Relaxed point defects in Sr2NiWO6 (I4/m)

Each is one defect in a periodic cell, named by the atoms that it adds and removes. Nearby atoms may have rearranged, and its site needn't be the most stable one. Unless it was free, the lattice is the bulk crystal's, which may come from another functional.

One O vacancy (Ni8O47Sr16W8, net moment 2 μB), relaxed in r2SCAN+U:
79
Lattice="-11.1099 0 0 0 11.1099 0 5.555 -5.555 -7.9678" pbc="T T T"
O -1.217 -1.669 -7.964
O 4.328 3.919 -7.966
O -2.986 -2.939 -6.092
Sr 0.039 -2.787 -5.991
O 2.775 -2.783 -6.048
Sr -2.8 0.012 -6.01
Sr 2.782 0.008 -5.998
Sr -5.561 2.786 -5.972
O -2.781 2.789 -6.048
Sr 0.014 2.771 -5.979
O 2.796 2.792 -6.045
Sr 2.802 5.556 -5.979
Sr -5.6 -2.731 -5.942
O -5.566 0.046 -5.894
O -0.015 -0.015 -5.917
Sr -2.747 5.54 -5.95
O 0.025 5.53 -5.902
O -5.521 5.6 -5.896
O 1.537 1.127 -4.06
O -4.415 -1.538 -4.001
O 1.131 -1.546 -3.983
O -7.083 -1.144 -4.01
O -1.545 -1.148 -4.012
W -5.546 0.009 -3.978
W 0.001 0 -3.999
O -4.01 1.143 -3.978
O -1.141 1.538 -3.99
Ni -2.777 2.779 -3.989
Ni 2.758 2.762 -3.977
O -4.424 4.009 -3.985
O 1.139 4.016 -3.966
O -7.101 4.407 -3.96
O -1.528 4.411 -3.959
W -5.555 5.555 -3.969
W 0.008 5.564 -3.99
O 1.544 6.698 -3.989
O -6.697 7.093 -3.977
O -1.145 7.097 -4.04
Ni -8.332 8.334 -3.979
Ni -2.796 8.317 -3.99
O -6.7 1.542 -3.929
O -4.018 6.682 -3.904
O -5.531 -0.025 -2.066
O 0.031 0.043 -2.072
O -5.574 5.536 -2.05
O -0.014 5.6 -2.074
Sr -8.301 -0.016 -2.019
Sr -2.753 0.001 -1.989
Sr -5.516 2.768 -1.976
Sr -0.046 2.825 -2.025
Sr -8.355 5.568 -1.959
Sr -2.772 5.562 -1.97
Sr -5.541 8.327 -1.989
Sr -0.006 8.342 -1.996
O -8.536 2.618 -1.877
O -2.779 2.773 -1.92
O -8.334 8.345 -1.92
O -2.755 8.349 -1.923
Ni -11.048 0.051 0
O -7.212 1.129 -0.001
O -1.543 1.294 0
O -4.267 1.601 0
W -8.317 2.76 -0.001
W -2.762 2.781 0
O -1.258 3.955 0.001
O -3.93 4.298 0
O -9.503 4.362 -0.002
Ni -11.104 5.578 0
Ni -5.562 5.568 0
O -7.211 6.795 0
O -1.637 6.8 0.001
O -9.883 7.235 -0.001
O -4.306 7.192 -0.002
W -2.761 8.347 0
W -8.33 8.358 0
O -6.761 9.439 0.001
O -9.439 9.922 0
O -3.9 9.875 0
Ni -5.547 11.104 0
